Relaxed point defects in MnSi2 (I4/mmm)

Each is one defect in a periodic cell, named by the atoms that it adds and removes. Nearby atoms may have rearranged, and its site needn't be the most stable one. Unless it was free, the lattice is the bulk crystal's, which may come from another functional.

One Mn vacancy (Mn19Si40, net moment 1.7 μB), relaxed in r2SCAN:
59
Lattice="-3.0917 -9.2751 0 9.2751 -3.0917 0 -3.0917 6.1834 7.303" pbc="T T T"
Mn -0.029 -9.277 0
Mn 3.041 -9.25 0
Mn 6.185 -9.304 0
Mn 3.092 -6.183 0
Mn 6.159 -6.234 0
Mn 0.025 -6.133 0
Mn -0.002 -3.063 0
Mn 3.142 -3.117 0
Mn 6.212 -3.09 0
Si 4.635 -10.817 1.175
Si -1.542 -7.727 1.175
Si 1.533 -7.714 1.189
Si 4.623 -7.742 1.189
Si 4.651 -4.652 1.189
Si -1.546 -4.638 1.188
Si 1.561 -4.624 1.189
Si 7.725 -4.64 1.175
Si 1.549 -1.55 1.175
Si 4.638 -1.546 1.188
Si 3.088 -9.283 2.459
Si -3.093 -6.189 2.463
Si -0.008 -6.18 2.459
Si 3.092 -6.183 2.472
Si 6.191 -6.187 2.459
Si 0.001 -3.087 2.463
Si 3.095 -3.084 2.459
Si 6.189 -3.093 2.463
Si 0 0 2.464
Si 3.087 0.001 2.463
Mn 1.538 -7.736 3.65
Mn 4.645 -7.737 3.65
Mn -1.546 -4.638 3.652
Mn 1.539 -4.63 3.65
Mn 4.645 -4.631 3.65
Mn -1.554 -1.553 3.653
Mn 1.553 -1.554 3.653
Mn 4.638 -1.546 3.652
Mn -1.553 1.554 3.653
Mn 1.554 1.553 3.653
Si 0.005 -6.184 4.84
Si 3.092 -6.183 4.839
Si -3.097 -3.091 4.84
Si -0.003 -3.1 4.844
Si 3.091 -3.097 4.84
Si -3.1 0.003 4.844
Si 0 0 4.831
Si 3.1 -0.003 4.844
Si 6.184 0.005 4.84
Si 0.003 3.1 4.844
Si -1.546 -4.638 6.115
Si 1.543 -4.633 6.128
Si 1.531 -1.559 6.114
Si -4.633 -1.543 6.128
Si -1.559 -1.531 6.114
Si 4.638 -1.546 6.115
Si 1.559 1.531 6.114
Si 4.633 1.543 6.128
Si -1.531 1.559 6.114
Si -1.543 4.633 6.128

One Si vacancy (Mn20Si39, net moment 0.3 μB), relaxed in r2SCAN:
59
Lattice="-3.0917 -9.2751 0 9.2751 -3.0917 0 -3.0917 6.1834 7.303" pbc="T T T"
Mn 0 -9.278 0.004
Mn 3.098 -9.279 0.008
Mn 6.186 -9.275 0.004
Mn -0.004 -6.19 0.008
Mn 6.187 -6.177 0.008
Mn -0.003 -3.092 0.004
Mn 3.085 -3.088 0.008
Mn 6.183 -3.089 0.004
Si 1.527 -7.737 1.187
Si 4.646 -7.748 1.187
Si -1.546 -4.638 1.198
Si 1.538 -4.619 1.187
Si 4.656 -4.629 1.187
Si 4.638 -1.546 1.198
Si 4.776 -10.96 1.255
Si -1.685 -7.868 1.255
Si 7.869 -4.499 1.255
Si 1.407 -1.406 1.255
Si 3.091 -9.281 2.452
Si -3.088 -6.221 2.478
Si -0.006 -6.183 2.452
Si 3.092 -6.183 2.457
Si 6.189 -6.184 2.452
Si -0.004 -3.054 2.478
Si 3.092 -3.086 2.452
Si 6.221 -3.088 2.478
Si 3.054 -0.004 2.478
Mn 1.536 -7.734 3.649
Mn 4.642 -7.739 3.649
Mn 1.542 -4.628 3.649
Mn 4.647 -4.633 3.649
Mn -1.546 -4.638 3.655
Mn -1.62 -1.62 3.693
Mn 1.62 -1.62 3.693
Mn 4.638 -1.546 3.655
Mn -1.62 1.62 3.693
Mn 1.62 1.62 3.693
Si 0 0 4.558
Si 0.006 -6.178 4.848
Si 3.092 -6.183 4.834
Si -3.098 -3.097 4.848
Si 0.003 -3.086 4.848
Si 3.097 -3.098 4.848
Si -3.086 -0.003 4.848
Si 3.086 0.003 4.848
Si 6.178 0.006 4.848
Si -0.003 3.086 4.848
Si -1.546 -4.638 6.127
Si 1.543 -4.63 6.14
Si -4.63 -1.543 6.14
Si -1.515 -1.525 6.105
Si 1.525 -1.515 6.105
Si 4.638 -1.546 6.127
Si -1.525 1.515 6.105
Si 1.515 1.525 6.105
Si 4.63 1.543 6.14
Si -1.543 4.63 6.14
Mn 3.092 -6.183 7.206
Mn 0 0 7.302
